Relaxed surfaces of Ca4Sr4Ba4H5F19 (P-42m)

Miller indices refer to the conventional cell with roughly a = 5.8 Å, c = 17.4 Å. A slab's termination, or an adsorbate's site, needn't be the most stable one. Unless it was free, the lattice is the bulk crystal's, which may come from another functional.

A (113) slab (16 Ba, 16 Ca, 76 F, 20 H and 16 Sr atoms), relaxed in r2SCAN with the first 64 atoms held:
144
Lattice="8.1972 0 0 4.0986 21.529 0 0 0 27.9814" pbc="T T F"
H 4.099 4.912 11.464
F 8.197 4.912 11.464
H 6.148 15.677 11.464
H 10.247 15.677 11.464
F 4.099 12.334 11.635
F 8.197 12.332 11.633
F 2.049 8.788 11.664
F 6.148 8.788 11.664
Sr 6.147 20.201 12.115
Sr 10.247 20.201 12.115
Ba 4.099 2.384 12.206
Ba 8.197 2.388 12.199
Ca 4.099 16.788 12.238
Ca 8.197 16.789 12.237
Ba 2.045 6.269 12.408
Ba 6.152 6.269 12.408
Ca 6.147 13.395 12.373
Ca 10.247 13.395 12.373
Sr 4.099 9.982 12.496
Sr 8.197 9.983 12.494
F 4.099 21.397 12.947
F 8.197 21.386 12.94
F 6.148 17.852 12.977
F 10.247 17.852 12.977
F 2.049 3.742 13.146
F 6.148 3.742 13.146
H 4.099 14.507 13.146
H 8.197 14.507 13.146
F 4.099 7.616 13.345
F 6.148 11.161 13.315
F 10.247 11.161 13.315
F 8.197 7.627 13.353
F 6.148 20.226 14.629
F 10.247 20.226 14.629
F 4.099 16.679 14.658
F 8.197 16.681 14.659
F 4.099 2.572 14.828
H 8.197 2.572 14.828
H 6.148 13.336 14.828
H 10.247 13.336 14.828
F 2.049 6.447 15.028
F 6.148 6.447 15.028
F 4.099 9.991 14.998
F 8.197 9.993 14.999
Sr 6.149 17.86 15.479
Sr 10.246 17.86 15.479
Ba 4.099 0.048 15.564
Ba 8.197 0.043 15.571
Ca 4.099 14.448 15.601
Ca 8.197 14.448 15.602
Ca 6.149 11.054 15.737
Ca 10.246 11.054 15.737
Ba 2.054 3.928 15.772
Ba 6.144 3.928 15.772
Sr 4.099 7.642 15.859
Sr 8.197 7.641 15.86
F 6.148 15.511 16.341
F 10.247 15.511 16.341
F 4.099 19.045 16.304
F 8.197 19.056 16.312
F 2.049 1.401 16.511
F 6.148 1.401 16.511
H 4.099 12.166 16.511
H 8.197 12.166 16.511
H 8.197 7.404 7.839
F 2.052 3.404 7.955
F 6.145 3.404 7.955
F 4.099 7.42 8.007
F 6.144 11.258 8.239
F 10.25 11.258 8.239
H 6.15 17.835 8.244
H 10.245 17.835 8.244
F 4.099 21.227 8.173
F 8.197 21.229 8.173
F 4.099 14.671 8.429
F 8.197 14.666 8.429
Ba 4.099 4.829 8.72
Sr 2.053 0.993 8.801
Sr 6.144 0.993 8.801
Ba 8.197 4.787 8.759
Ba 2.061 8.72 8.934
Ba 6.136 8.72 8.934
Ca 4.099 19.04 9.048
Ca 8.197 19.037 9.048
Sr 4.099 12.343 9.15
Sr 8.197 12.334 9.147
Ca 6.149 15.662 9.186
Ca 10.245 15.662 9.186
F 8.197 2.24 9.572
F 4.099 2.262 9.578
F 2.036 6.172 9.729
F 6.161 6.172 9.729
F 6.149 20.117 9.685
F 10.246 20.117 9.685
H 4.099 16.815 9.933
H 8.197 16.813 9.932
F 4.099 9.992 9.975
F 8.197 9.971 9.962
F 6.149 13.461 10.036
F 10.245 13.461 10.036
F 2.05 1.031 11.245
F 6.148 1.031 11.245
F 4.099 19.017 11.354
F 8.197 19.014 11.354
F 2.049 8.825 16.62
F 6.148 8.825 16.62
F 4.099 5.293 16.738
F 8.197 5.283 16.73
F 4.099 14.385 17.941
F 8.197 14.383 17.94
H 6.148 11.028 18.043
H 10.247 11.028 18.043
F 6.147 17.863 18.011
F 10.247 17.863 18.011
H 4.099 0.149 18.232
F 8.197 0.153 18.239
F 4.099 7.727 18.292
F 8.197 7.725 18.292
F 2.048 4.055 18.398
F 6.149 4.055 18.398
Ca 4.099 12.181 18.788
Ca 8.197 12.182 18.788
Sr 6.147 15.507 18.826
Sr 10.248 15.507 18.826
Ca 2.05 8.803 18.927
Ca 6.147 8.803 18.927
Ba 4.099 19.137 19.035
Ba 8.197 19.122 19.048
Ba 2.042 1.499 19.224
Ba 6.156 1.499 19.224
Sr 4.099 5.316 19.175
Sr 8.197 5.318 19.173
F 6.147 13.175 19.546
F 10.247 13.175 19.546
H 4.099 10.01 19.734
H 8.197 10.009 19.733
F 4.099 16.593 19.743
F 8.197 16.577 19.749
F 2.05 6.611 19.802
F 6.147 6.611 19.802
F 4.099 2.898 20.018
F 8.197 2.915 20.037
F 6.156 20.443 19.965
F 10.239 20.443 19.965

A (112) slab (12 Ba, 12 Ca, 57 F, 15 H and 12 Sr atoms), relaxed in r2SCAN with the first 44 atoms held:
108
Lattice="8.1972 0 0 0 19.4809 0 0 0 27.4274" pbc="T T F"
F 2.049 7.154 11.618
F 6.148 7.154 11.618
H 2.049 16.894 11.618
H 6.148 16.894 11.618
F 0 3.291 12.086
F 4.099 3.303 12.091
Ca 0 18.123 12.187
Ca 4.099 18.122 12.189
F 0 13.629 12.363
F 4.099 13.631 12.364
F 2.049 19.297 12.733
F 6.148 19.297 12.733
Ca 2.05 14.803 12.907
Ca 6.147 14.803 12.907
F 2.049 10.143 13.005
F 6.148 10.143 13.005
F 0 6.291 13.477
H 4.099 6.291 13.477
H 0 16.032 13.477
H 4.099 16.032 13.477
Sr 0 11.464 13.616
Sr 4.099 11.463 13.618
F 2.049 2.44 13.95
F 6.148 2.44 13.95
Ba 2.045 7.79 14.172
Ba 6.152 7.79 14.172
F 2.049 12.766 14.221
F 6.148 12.766 14.221
Ba 0 3.932 14.637
Ba 4.099 3.929 14.645
F 0 18.435 14.592
F 4.099 18.433 14.591
F 0 9.291 14.869
F 4.099 9.279 14.863
Sr 2.048 0.257 15.196
Sr 6.149 0.257 15.196
F 2.049 5.429 15.336
F 6.148 5.429 15.336
H 2.049 15.169 15.336
H 6.148 15.169 15.336
F 0 1.579 15.809
F 4.099 1.567 15.804
Ca 0 16.398 15.907
Ca 4.099 16.398 15.906
H 2.049 18.215 8.076
H 6.148 18.215 8.076
Ca 0 0.013 8.828
Ca 4.099 0.011 8.828
F 0 15.283 8.824
F 4.099 15.289 8.822
F 2.05 1.139 9.095
F 6.147 1.139 9.095
F 2.053 11.912 9.214
F 6.144 11.912 9.214
Ca 2.048 16.344 9.404
Ca 6.149 16.344 9.404
H 0 8.096 9.523
F 4.099 8.137 9.656
Sr 0 13.116 9.929
Sr 4.099 13.126 9.93
H 0 17.624 9.967
H 4.099 17.625 9.968
F 2.05 4.269 10.292
F 6.147 4.269 10.292
Ba 2.061 9.546 10.358
Ba 6.136 9.546 10.358
F 2.048 14.379 10.609
F 6.149 14.379 10.609
Ba 4.099 5.72 10.813
Ba 0 5.692 10.859
F 0 0.644 10.971
F 4.099 0.644 10.971
F 0 10.965 11.135
F 4.099 10.987 11.143
Sr 2.053 2.046 11.449
Sr 6.144 2.046 11.449
F 0 11.868 15.999
F 4.099 11.866 16
F 2.05 17.605 16.411
F 6.147 17.605 16.411
Ca 2.049 13.075 16.483
Ca 6.148 13.075 16.483
F 2.05 8.351 16.738
F 6.147 8.351 16.738
H 0 14.268 17.045
H 4.099 14.267 17.044
H 0 4.5 17.257
F 4.099 4.507 17.263
Sr 0 9.724 17.286
Sr 4.099 9.725 17.284
F 2.05 0.731 17.689
F 6.148 0.731 17.689
F 2.049 11.081 17.734
F 6.149 11.081 17.734
Ba 2.056 6.004 17.988
Ba 6.141 6.004 17.988
F 0 16.96 18.164
F 4.099 16.959 18.167
Ba 0 2.161 18.498
Ba 4.099 2.172 18.484
F 0 7.497 18.553
F 4.099 7.517 18.568
Sr 2.05 18.085 18.778
Sr 6.147 18.085 18.778
F 2.042 3.591 19.193
F 6.155 3.591 19.193
F 0 19.275 19.665
F 4.099 19.289 19.655

A (111) slab (12 Ba, 12 Ca, 57 F, 15 H and 12 Sr atoms), relaxed in r2SCAN with the first 36 atoms held:
108
Lattice="8.1972 0 0 4.0986 18.1414 0 0 0 27.1793" pbc="T T F"
H 4.099 7.682 11.893
F 8.197 7.682 11.893
H 6.148 16.752 11.893
H 10.247 16.752 11.893
Ca 4.099 18.072 12.198
Ca 8.197 18.072 12.199
Ba 6.152 9.291 12.266
Ba 10.242 9.291 12.266
F 2.049 1.192 12.491
F 6.148 1.192 12.491
F 4.099 10.89 12.637
F 8.197 10.903 12.64
F 2.049 4.009 13.145
F 6.148 4.009 13.145
F 4.099 13.709 13.291
F 8.197 13.711 13.291
Ba 4.099 5.608 13.52
Ba 8.197 5.61 13.512
Ca 6.149 14.97 13.583
Ca 10.246 14.97 13.583
F 2.049 7.219 13.889
F 6.148 7.219 13.889
H 4.099 16.289 13.889
H 8.197 16.289 13.889
F 4.099 0.726 14.487
F 8.197 0.728 14.487
F 6.148 10.428 14.633
F 10.247 10.428 14.633
Sr 2.048 2.128 14.812
Sr 6.149 2.128 14.812
Sr 4.099 11.847 14.961
Sr 8.197 11.847 14.963
F 4.099 3.534 15.138
F 8.197 3.547 15.141
F 6.148 13.246 15.287
F 10.247 13.246 15.287
H 8.197 8.663 7.487
F 4.099 8.729 7.659
Ba 6.131 10.274 8.137
Ba 10.264 10.274 8.137
H 6.149 17.386 8.154
H 10.245 17.386 8.154
F 4.099 11.742 8.544
Ca 4.099 0.643 8.641
Ca 8.197 0.646 8.643
F 8.197 11.684 8.569
F 2.051 1.813 8.662
F 6.147 1.813 8.662
F 2.052 5.133 9.161
F 6.145 5.133 9.161
Ba 8.197 6.632 9.404
Ba 4.099 6.654 9.352
F 4.099 14.737 9.512
F 8.197 14.73 9.504
F 2.033 8.295 9.774
F 6.164 8.295 9.774
Ca 6.149 15.802 9.841
Ca 10.246 15.802 9.841
H 4.099 17.215 10.132
H 8.197 17.211 10.133
F 6.141 11.288 10.528
F 10.253 11.288 10.528
F 4.099 1.712 10.615
F 8.197 1.713 10.614
Sr 2.053 3.171 10.766
Sr 6.144 3.171 10.766
Sr 4.099 12.717 10.898
Sr 8.197 12.712 10.895
F 4.099 4.587 11.089
F 8.197 4.566 11.089
F 6.15 14.064 11.378
F 10.245 14.064 11.378
H 6.147 15.868 15.779
H 10.247 15.868 15.779
F 4.099 6.725 15.995
H 8.197 6.719 15.995
Ca 4.099 17.162 16.142
Ca 8.197 17.163 16.142
F 2.051 0.281 16.427
F 6.146 0.281 16.427
Ba 2.056 8.308 16.482
Ba 6.141 8.308 16.482
F 4.099 9.983 16.693
F 8.197 9.967 16.693
F 2.05 3.072 17.152
F 6.148 3.072 17.152
F 4.099 12.834 17.161
F 8.197 12.83 17.162
Ca 6.148 14.145 17.365
Ca 10.246 14.145 17.365
Ba 4.099 4.647 17.64
Ba 8.197 4.637 17.658
H 4.099 15.363 17.673
H 8.197 15.361 17.669
F 2.042 6.139 18.045
F 6.155 6.139 18.045
F 0 0.001 18.269
F 8.197 18.139 18.276
Sr 2.05 1.221 18.652
Sr 6.147 1.221 18.652
F 6.146 9.766 18.793
F 10.249 9.766 18.793
Sr 4.099 11.144 18.812
Sr 8.197 11.137 18.809
F 6.149 12.573 19.066
F 10.245 12.573 19.066
F 4.099 2.572 19.277
F 8.197 2.559 19.292

A (001) slab (8 Ba, 8 Ca, 38 F, 10 H and 8 Sr atoms), relaxed in r2SCAN with the first 40 atoms held:
72
Lattice="5.7963 0 0 0 11.5926 0 0 0 33.4723" pbc="T T F"
Sr 4.348 1.448 12.651
Sr 1.448 4.348 12.651
Sr 4.348 7.245 12.651
Sr 1.448 10.144 12.651
F 0 0 14.087
F 2.898 0 14.087
F 0 2.898 14.087
F 2.898 2.898 14.09
F 0 5.796 14.087
F 2.898 5.796 14.087
F 0 8.694 14.087
F 2.898 8.694 14.09
Ca 1.45 1.45 15.382
Ca 4.347 4.347 15.382
Ca 1.45 7.246 15.382
Ca 4.347 10.143 15.382
H 0 0 16.736
H 2.898 0 16.736
H 0 2.898 16.736
H 2.898 2.898 16.736
H 0 5.796 16.736
H 2.898 5.796 16.736
H 0 8.694 16.736
H 2.898 8.694 16.736
Ca 4.347 1.45 18.091
Ca 1.45 4.347 18.091
Ca 4.347 7.246 18.091
Ca 1.45 10.143 18.091
F 0 0 19.385
F 2.898 0 19.385
F 0 2.898 19.385
F 2.898 2.898 19.383
F 0 5.796 19.385
F 2.898 5.796 19.385
F 0 8.694 19.385
F 2.898 8.694 19.383
Sr 1.448 1.448 20.821
Sr 4.348 4.348 20.821
Sr 1.448 7.245 20.821
Sr 4.348 10.144 20.821
F 4.194 1.58 8.906
F 1.236 4.111 8.86
F 4.552 7.469 8.863
F 1.595 10.02 8.907
Ba 1.49 1.478 9.608
Ba 4.404 4.27 9.609
Ba 1.394 7.327 9.609
Ba 4.307 10.112 9.608
F 2.898 5.797 11.14
F 0 -0.001 11.177
F 2.904 2.911 11.241
F 0.001 5.797 11.203
F 2.893 8.682 11.241
F 5.787 8.713 11.25
F 2.899 11.591 11.229
F 0.01 2.879 11.251
F 2.906 2.907 22.223
F 2.906 8.703 22.224
F 5.782 2.893 22.259
F 2.892 5.783 22.258
F 5.793 5.793 22.282
F 5.783 8.688 22.259
F 2.892 11.579 22.259
F 5.793 11.589 22.282
Ba 4.297 1.454 23.865
Ba 1.454 4.299 23.866
Ba 4.297 7.251 23.866
Ba 1.454 10.093 23.865
F 1.623 1.626 24.542
F 1.623 7.416 24.543
H 4.357 4.358 24.723
H 4.358 10.154 24.723
